Relaxed structures from a DFT study of the Σ3 (22-1)/(001)[1-10] asymmetric tilt grain boundary in rock-salt TaC

They can include metastable forms and reference structures, such as a clean host or a free molecule. Learned potentials proposed many of the starting structures, and made any amorphous part.

One form of the boundary (38 C and 38 Ta atoms), relaxed in r2SCAN:
76
Lattice="3.155 0 0 0 9.4651 0.0037 0 4.3322 28.4809" pbc="T T T"
C 0.789 8.169 0.331
Ta 2.366 3.377 0.36
C 2.366 5.52 1.065
Ta 0.789 0.765 1.158
Ta 2.366 7.659 1.847
C 0.789 2.865 1.896
Ta 0.789 4.98 2.535
C 2.366 9.728 2.692
C 0.789 7.153 3.262
Ta 2.366 2.392 3.449
C 2.366 4.436 4.053
Ta 0.789 9.22 4.207
Ta 2.366 6.462 4.545
C 0.789 1.975 4.912
Ta 0.789 4.12 5.591
C 0.789 6.299 6.267
Ta 2.366 1.469 6.466
C 0.789 9.376 6.49
Ta 2.366 7.952 6.688
C 2.366 3.745 7.169
C 2.366 4.551 8.47
Ta 0.789 2.957 8.587
Ta 0.789 6.19 8.608
C 2.366 1.404 8.744
C 2.366 7.749 8.757
Ta 0.789 9.338 8.773
C 0.789 2.977 10.862
Ta 2.366 4.539 10.857
C 0.789 6.1 10.852
Ta 2.366 7.664 10.897
C 0.789 9.282 10.951
Ta 2.366 10.885 10.963
C 2.366 4.544 13.06
Ta 0.789 6.118 13.104
C 2.366 7.694 13.142
C 2.366 10.851 13.132
Ta 0.789 2.966 13.159
Ta 0.789 9.266 13.171
C 0.789 2.957 15.347
Ta 2.366 4.542 15.308
C 0.789 6.115 15.337
Ta 2.366 10.842 15.32
Ta 2.366 7.691 15.375
C 0.789 9.264 15.419
Ta 0.789 2.924 17.516
C 2.366 4.526 17.528
Ta 0.789 6.145 17.583
C 2.366 7.709 17.627
Ta 0.789 9.269 17.622
C 2.366 10.832 17.617
Ta 2.366 4.47 19.707
C 0.789 6.06 19.722
C 0.789 12.405 19.736
Ta 2.366 7.619 19.871
Ta 2.366 10.851 19.893
C 0.789 9.257 20.009
C 0.789 10.063 21.31
Ta 0.789 5.857 21.791
C 2.366 4.432 21.99
Ta 0.789 12.34 22.014
C 2.366 7.509 22.213
Ta 2.366 9.688 22.888
C 2.366 11.834 23.567
Ta 0.789 7.346 23.934
Ta 2.366 4.589 24.273
C 0.789 9.373 24.426
Ta 0.789 11.417 25.03
C 2.366 6.656 25.217
C 0.789 4.08 25.787
Ta 2.366 8.829 25.945
Ta 0.789 6.15 26.632
C 2.366 10.943 26.583
Ta 2.366 13.043 27.321
C 0.789 8.288 27.414
C 2.366 5.639 28.149
Ta 0.789 10.431 28.119

One form of the boundary (39 C and 39 Ta atoms), relaxed in r2SCAN:
78
Lattice="3.155 0 0 0 9.4651 0.0036 1.5775 1.6531 29.3428" pbc="T T T"
Ta 1.578 0 0
C 0 4.733 0
C 1.578 2.11 0.728
Ta 3.155 6.826 0.733
Ta 1.578 4.22 1.471
C 3.155 8.93 1.49
Ta 3.155 1.586 2.201
C 1.578 6.296 2.274
C 3.155 3.701 2.962
Ta 1.578 8.397 2.973
C 1.578 1.059 3.658
Ta 3.155 5.791 3.82
Ta 1.578 3.172 4.463
C 3.155 7.875 4.472
Ta 3.155 0.483 5.116
C 1.578 5.238 5.315
C 3.155 2.648 5.876
Ta 1.578 7.439 5.978
C 1.578 9.422 6.674
Ta 3.155 4.719 6.809
Ta 1.578 1.943 7.103
C 3.155 7.045 7.551
C 3.155 7.917 8.833
C 3.155 1.668 8.912
Ta 1.578 6.315 8.972
C 3.155 4.769 9.136
Ta 1.578 9.46 9.147
Ta 1.578 3.36 9.348
Ta 3.155 1.599 11.287
C 1.578 6.37 11.278
Ta 3.155 7.915 11.286
C 1.578 9.498 11.292
C 1.578 3.195 11.427
Ta 3.155 4.83 11.424
C 3.155 7.938 13.506
Ta 1.578 9.516 13.462
C 3.155 1.618 13.574
Ta 1.578 3.184 13.572
C 3.155 4.776 13.582
Ta 1.578 6.357 13.592
C 1.578 3.191 15.836
Ta 3.155 4.772 15.75
C 1.578 6.354 15.76
Ta 3.155 7.945 15.771
C 1.578 9.511 15.768
Ta 3.155 1.613 15.88
Ta 1.578 6.299 17.918
C 3.155 7.934 17.915
C 3.155 1.631 18.05
Ta 1.578 3.214 18.056
C 3.155 4.759 18.065
Ta 1.578 9.53 18.055
Ta 3.155 7.769 19.994
Ta 3.155 1.669 20.195
C 1.578 6.36 20.206
Ta 3.155 4.815 20.37
C 1.578 9.461 20.43
C 1.578 3.212 20.509
C 1.578 4.084 21.791
Ta 3.155 9.187 22.239
Ta 1.578 6.411 22.533
C 3.155 1.707 22.668
Ta 3.155 3.69 23.364
C 1.578 8.481 23.466
C 3.155 5.892 24.027
Ta 1.578 10.646 24.226
C 1.578 3.255 24.87
Ta 3.155 7.958 24.879
Ta 1.578 5.338 25.522
C 3.155 10.07 25.684
Ta 3.155 2.732 26.37
C 1.578 7.428 26.38
C 3.155 4.833 27.068
Ta 1.578 9.543 27.141
C 1.578 2.199 27.852
Ta 3.155 6.909 27.871
Ta 1.578 4.303 28.609
C 3.155 9.019 28.614

One form of the boundary (37 C and 37 Ta atoms), relaxed in r2SCAN:
74
Lattice="3.155 0 0 0 9.4651 -0.0013 -1.5775 0.4251 27.8746" pbc="T T T"
Ta 2.366 3.403 0.367
C 0.789 8.155 0.371
Ta 0.789 0.764 1.141
C 2.366 5.529 1.109
C 0.789 2.882 1.844
Ta 2.366 7.624 1.885
C 2.366 0.262 2.632
Ta 0.789 4.979 2.584
Ta 2.366 2.347 3.334
C 0.789 7.123 3.356
C 2.366 4.475 4.03
Ta 0.789 9.301 4.116
C 0.789 1.809 4.849
Ta 2.366 6.575 4.834
Ta 0.789 3.856 5.41
C 2.366 8.666 5.717
C 0.789 5.999 6.242
C 2.366 9.518 6.992
C 2.366 3.191 7.075
Ta 0.789 1.638 7.238
Ta 0.789 7.994 7.222
Ta 2.366 5.271 7.46
C 0.789 4.978 9.257
C 0.789 1.735 9.411
Ta 2.366 3.244 9.432
Ta 2.366 0.177 9.514
C 0.789 8.11 9.459
Ta 2.366 6.649 9.708
Ta 0.789 1.812 11.642
Ta 0.789 4.954 11.633
C 2.366 0.218 11.698
C 2.366 3.378 11.656
C 2.366 6.522 11.819
Ta 0.789 8.095 11.766
C 0.789 1.785 13.894
Ta 2.366 3.378 13.919
C 0.789 4.943 13.937
Ta -0.789 9.676 13.936
Ta -0.789 6.508 13.955
C 0.789 8.101 13.981
Ta 0.789 1.791 16.108
C -0.789 3.364 16.056
Ta 0.789 4.932 16.242
C -0.789 6.508 16.219
Ta 0.789 8.074 16.232
C -0.789 9.668 16.176
Ta -0.789 3.237 18.167
C 0.789 1.776 18.416
Ta -0.789 6.642 18.443
Ta -0.789 9.709 18.361
C 0.789 8.151 18.464
C 0.789 4.909 18.617
Ta -0.789 4.616 20.415
Ta 0.789 8.248 20.636
Ta 0.789 1.892 20.653
C -0.789 6.695 20.8
C -0.789 0.369 20.883
C 0.789 3.887 21.633
C -0.789 1.22 22.158
Ta 0.789 6.03 22.465
Ta -0.789 3.311 23.041
C 0.789 8.077 23.026
Ta 0.789 0.585 23.759
C -0.789 5.411 23.845
C 0.789 2.763 24.519
Ta -0.789 7.539 24.541
C -0.789 9.624 25.243
Ta 0.789 4.908 25.291
Ta -0.789 2.262 25.99
C 0.789 7.005 26.03
Ta 0.789 9.122 26.733
C -0.789 4.357 26.766
C 0.789 1.731 27.504
Ta -0.789 6.483 27.507
